Relaxed crystal structures

La2Ni3As4 (P-4m2), relaxed in r2SCAN:
{"group": "P-4m2", "cell": {"a": 4.149, "c": 9.753}, "sites": [["La", "2g", 0, 0.5, 0.2634], ["Ni", "1a", 0, 0, 0], ["Ni", "1b", 0.5, 0.5, 0], ["Ni", "1c", 0.5, 0.5, 0.5], ["As", "2g", 0, 0.5, 0.6138], ["As", "2g", 0, 0.5, 0.8842]]}

K2NiAs2 (Cmcm), relaxed in PBE0:
{"group": "Cmcm", "cell": {"a": 6.641, "b": 13.98, "c": 5.768}, "sites": [["K", "4c", 0, 0.4115, 0.25], ["K", "4c", 0, 0.7917, 0.25], ["Ni", "4a", 0, 0, 0], ["As", "8g", 0.1812, 0.1012, 0.25]]}

LaNiAs (P-6m2), relaxed in r2SCAN:
{"group": "P-6m2", "cell": {"a": 4.157, "c": 4.125}, "sites": [["La", "1a", 0, 0, 0], ["Ni", "1d", "1/3", "2/3", 0.5], ["As", "1f", "2/3", "1/3", 0.5]]}

Cs2NiAs2 (C2/m), relaxed in r2SCAN:
{"group": "C2/m", "cell": {"a": 14.037, "b": 6.546, "c": 7.469, "beta": 94.38}, "sites": [["Cs", "4i", 0.0677, 0, 0.7527], ["Cs", "4i", 0.365, 0, 0.6373], ["Ni", "4e", 0.25, 0.25, 0], ["As", "4i", 0.1941, 0, 0.1952], ["As", "4i", 0.3572, 0, 0.118]]}

Rb2NiAs2 (Pnma), relaxed in r2SCAN:
{"group": "Pnma", "cell": {"a": 7.111, "b": 6.438, "c": 13.204}, "sites": [["Rb", "4c", 0.7213, 0.25, 0.831], ["Rb", "4c", 0.6218, 0.25, 0.1208], ["Ni", "4a", 0, 0, 0], ["As", "4c", 0.2099, 0.25, 0.9366], ["As", "4c", 0.1152, 0.25, 0.1123]]}
